Relaxed surfaces of Cu2Ti3O7 (P-1)

Miller indices refer to the conventional cell with roughly a = 8.8 Å, b = 3.7 Å, c = 9.2 Å, alpha = 90.0°, beta = 103.4°, gamma = 90.0°. A slab's termination, or an adsorbate's site, needn't be the most stable one. Unless it was free, the lattice is the bulk crystal's, which may come from another functional.

A (110) slab with CO added as an adsorbate (1 C, 12 Cu, 43 O and 18 Ti atoms), relaxed in r2SCAN with the first 22 atoms held:
74
Lattice="9.2404 0 0 2.0361 9.2337 0 0 0 25.9319" pbc="T T F"
O 3.156 0.92 6.794
O 0.532 0.081 7.207
O 4.276 3.581 7.393
Cu 3.534 5.243 7.408
O 6.148 7.656 7.6
Ti 4.605 8.642 7.57
O 8.971 8.611 7.559
O 3.284 7.019 7.87
Ti 10.708 7.895 7.934
O 9.692 6.284 8.002
O 1.49 2.776 8.085
Cu 5.753 4.417 8.149
Cu 1.042 4.558 8.105
Ti 3.478 2.154 8.159
Ti 7.78 7.055 8.313
O 7.907 1.9 8.486
Ti 0.391 1.41 8.59
O 5.112 1.34 8.679
O 7.166 5.385 8.781
Ti 6.647 0.613 9.013
O 2.339 0.319 9.135
O 10.755 8.763 9.516
Cu 3.701 6.255 9.551
O 7.948 8.001 9.837
O 3.257 2.532 10.157
Cu 7.496 4.446 10.289
O 0.56 1.645 10.564
Ti 2.619 0.821 11.003
O 6.943 0.833 10.958
O 4.111 5.308 11.045
O 1.487 4.324 11.436
O 6.133 9.22 11.394
Ti 10.872 9.165 11.469
Ti 3.487 3.7 11.629
Cu 5.643 6.051 11.702
Cu 10.255 6.052 11.726
O 3.41 8.66 11.704
O 7.885 3.445 11.757
Ti 7.801 8.41 11.789
O 5.152 2.89 12.032
Ti 9.667 2.942 11.968
O 9.802 7.788 11.996
O 7.186 6.789 12.34
Ti 6.628 2.054 12.431
O 2.312 2.048 12.476
O 8.697 1.223 12.874
Cu 3.839 7.655 13.167
O 5.984 0.341 13.271
O 3.353 4.137 13.586
Cu 7.665 5.786 13.777
O 9.782 3.352 13.913
O 6.918 2.564 14.285
Ti 2.595 2.294 14.421
O 4.125 1.555 14.746
O 4.211 6.754 14.693
Ti 8.844 1.477 14.845
O 1.339 0.994 14.965
Ti 3.538 5.094 15.104
O 7.746 0.11 15.349
Ti 5.737 0.678 15.252
Cu 10.231 7.566 15.311
O 1.604 5.849 15.405
Ti 9.818 4.246 15.485
O 7.993 5.1 15.512
Ti 6.67 3.445 15.862
O 2.31 3.525 15.871
O 5.136 4.46 15.851
Cu 7.58 6.854 15.894
O 6.908 8.512 15.947
Cu 4.917 8 15.998
O 8.703 2.815 16.22
O 6.072 1.937 16.62
C 4.154 8.677 17.471
O 3.654 9.124 18.387

A (110) slab with CO added as an adsorbate (1 C, 12 Cu, 43 O and 18 Ti atoms), relaxed in r2SCAN with the first 22 atoms held:
74
Lattice="9.2404 0 0 2.0361 9.2337 0 0 0 25.9319" pbc="T T F"
O 3.156 0.92 6.794
O 0.532 0.081 7.207
O 4.276 3.581 7.393
Cu 3.534 5.243 7.408
O 6.148 7.656 7.6
Ti 4.605 8.642 7.57
O 8.971 8.611 7.559
O 3.284 7.019 7.87
Ti 10.708 7.895 7.934
O 9.692 6.284 8.002
O 1.49 2.776 8.085
Cu 5.753 4.417 8.149
Cu 1.042 4.558 8.105
Ti 3.478 2.154 8.159
Ti 7.78 7.055 8.313
O 7.907 1.9 8.486
Ti 0.391 1.41 8.59
O 5.112 1.34 8.679
O 7.166 5.385 8.781
Ti 6.647 0.613 9.013
O 2.339 0.319 9.135
O 10.755 8.763 9.516
Cu 3.722 6.247 9.557
O 7.944 7.989 9.846
O 3.26 2.535 10.161
Cu 7.498 4.454 10.288
O 0.562 1.652 10.558
O 6.946 0.837 10.949
Ti 2.622 0.824 11.004
O 4.147 5.307 11.062
O 1.507 4.33 11.442
O 6.134 9.217 11.395
Ti 10.866 9.169 11.461
Ti 3.495 3.702 11.636
O 7.892 3.444 11.737
Cu 10.279 6.061 11.712
O 3.403 8.666 11.684
Cu 5.663 6.063 11.765
Ti 7.799 8.403 11.794
O 5.159 2.884 12.025
Ti 9.673 2.948 11.962
O 9.799 7.788 11.99
Ti 6.645 2.068 12.415
O 2.304 2.036 12.482
O 7.174 6.833 12.467
O 8.695 1.233 12.86
Cu 3.789 7.641 13.138
O 6.002 0.353 13.256
O 3.366 4.066 13.606
O 9.742 3.376 13.899
Cu 7.549 6.001 14.047
O 6.909 2.561 14.285
Ti 2.6 2.247 14.435
O 4.132 6.664 14.624
O 4.106 1.451 14.792
Ti 8.844 1.48 14.827
O 1.318 0.983 14.939
Ti 3.518 5.006 15.142
Ti 5.764 0.644 15.211
Cu 5.666 7.492 15.161
O 7.787 0.085 15.323
Cu 10.334 7.561 15.308
O 1.617 5.824 15.432
Ti 9.764 4.259 15.467
O 7.979 5.154 15.631
O 7.182 8.289 15.799
Ti 6.681 3.417 15.879
O 2.277 3.49 15.861
O 5.124 4.409 15.885
O 8.695 2.811 16.216
O 6.098 1.886 16.606
Cu 8.202 6.873 16.683
C 8.997 7.017 18.266
O 9.557 7.151 19.246

A (110) slab with H2O added as an adsorbate (12 Cu, 2 H, 43 O and 18 Ti atoms), relaxed in r2SCAN with the first 22 atoms held:
75
Lattice="9.2404 0 0 2.0361 9.2337 0 0 0 25.9319" pbc="T T F"
O 3.156 0.92 6.794
O 0.532 0.081 7.207
O 4.276 3.581 7.393
Cu 3.534 5.243 7.408
O 6.148 7.656 7.6
Ti 4.605 8.642 7.57
O 8.971 8.611 7.559
O 3.284 7.019 7.87
Ti 10.708 7.895 7.934
O 9.692 6.284 8.002
O 1.49 2.776 8.085
Cu 5.753 4.417 8.149
Cu 1.042 4.558 8.105
Ti 3.478 2.154 8.159
Ti 7.78 7.055 8.313
O 7.907 1.9 8.486
Ti 0.391 1.41 8.59
O 5.112 1.34 8.679
O 7.166 5.385 8.781
Ti 6.647 0.613 9.013
O 2.339 0.319 9.135
O 10.755 8.763 9.516
Cu 3.7 6.25 9.553
O 7.948 8.003 9.836
O 3.266 2.528 10.157
Cu 7.493 4.446 10.295
O 0.555 1.65 10.559
Ti 2.62 0.812 11.001
O 6.941 0.839 10.967
O 4.114 5.293 11.042
O 1.489 4.315 11.437
O 6.137 9.221 11.398
Ti 10.856 9.166 11.462
Ti 3.496 3.684 11.631
Cu 5.642 6.049 11.697
Cu 10.261 6.046 11.711
O 3.402 8.661 11.673
O 7.882 3.447 11.769
Ti 7.806 8.417 11.79
Ti 9.665 2.936 11.962
O 9.8 7.779 11.988
O 5.158 2.887 12.073
O 7.173 6.801 12.348
O 2.311 2.034 12.47
Ti 6.642 2.057 12.479
O 8.695 1.213 12.874
Cu 3.797 7.652 13.135
O 6.001 0.331 13.279
O 3.32 4.111 13.585
Cu 7.59 5.804 13.807
O 9.772 3.321 13.912
O 6.944 2.525 14.349
Ti 2.595 2.24 14.417
O 4.114 6.71 14.648
O 4.132 1.509 14.743
Ti 8.851 1.444 14.849
O 1.344 0.95 14.93
Ti 3.459 5.054 15.104
Ti 5.766 0.701 15.262
Cu 10.241 7.531 15.34
Cu 5.535 7.671 15.267
O 7.768 0.077 15.369
O 1.593 5.806 15.445
Ti 9.804 4.185 15.483
O 7.992 5.032 15.482
O 2.317 3.479 15.866
Ti 6.614 3.489 15.942
O 5.091 4.429 15.855
Cu 7.75 6.809 15.963
O 7.028 8.481 16.014
O 8.805 2.75 16.272
O 6.044 1.908 16.646
H 7.978 3.314 17.952
O 7.2 3.899 18.028
H 6.562 3.403 18.556

A (110) slab (12 Cu, 42 O and 18 Ti atoms), relaxed in r2SCAN with the first 22 atoms held:
72
Lattice="9.2404 0 0 2.0361 9.2337 0 0 0 25.9319" pbc="T T F"
O 3.156 0.92 6.794
O 0.532 0.081 7.207
O 4.276 3.581 7.393
Cu 3.534 5.243 7.408
O 6.148 7.656 7.6
Ti 4.605 8.642 7.57
O 8.971 8.611 7.559
O 3.284 7.019 7.87
Ti 10.708 7.895 7.934
O 9.692 6.284 8.002
O 1.49 2.776 8.085
Cu 5.753 4.417 8.149
Cu 1.042 4.558 8.105
Ti 3.478 2.154 8.159
Ti 7.78 7.055 8.313
O 7.907 1.9 8.486
Ti 0.391 1.41 8.59
O 5.112 1.34 8.679
O 7.166 5.385 8.781
Ti 6.647 0.613 9.013
O 2.339 0.319 9.135
O 10.755 8.763 9.516
Cu 3.707 6.253 9.553
O 7.947 7.997 9.84
O 3.261 2.533 10.157
Cu 7.495 4.448 10.292
O 0.558 1.651 10.561
Ti 2.626 0.82 11
O 6.944 0.834 10.958
O 4.12 5.304 11.048
O 1.493 4.322 11.441
O 6.139 9.221 11.396
Ti 10.868 9.166 11.463
Ti 3.489 3.698 11.631
Cu 5.647 6.053 11.716
Cu 10.266 6.053 11.717
O 3.408 8.662 11.676
O 7.887 3.444 11.757
Ti 7.805 8.41 11.801
O 5.156 2.886 12.036
Ti 9.668 2.94 11.968
O 9.802 7.785 11.992
Ti 6.633 2.053 12.431
O 7.174 6.803 12.384
O 2.315 2.038 12.475
O 8.7 1.221 12.871
Cu 3.798 7.659 13.143
O 5.997 0.339 13.276
O 3.349 4.111 13.591
O 9.782 3.345 13.915
Cu 7.587 5.855 13.879
O 6.92 2.553 14.297
Ti 2.61 2.262 14.42
O 4.126 6.725 14.656
O 4.147 1.535 14.753
Ti 8.867 1.463 14.842
O 1.352 0.976 14.949
Ti 3.516 5.052 15.119
O 7.768 0.099 15.349
Ti 5.779 0.72 15.274
Cu 10.251 7.551 15.329
Cu 5.54 7.693 15.286
O 1.6 5.824 15.429
Ti 9.827 4.214 15.496
O 8.009 5.088 15.561
O 5.148 4.452 15.831
O 2.324 3.498 15.872
Ti 6.692 3.465 15.861
Cu 7.76 6.865 16.025
O 7.018 8.527 16.042
O 8.725 2.794 16.225
O 6.102 1.955 16.639
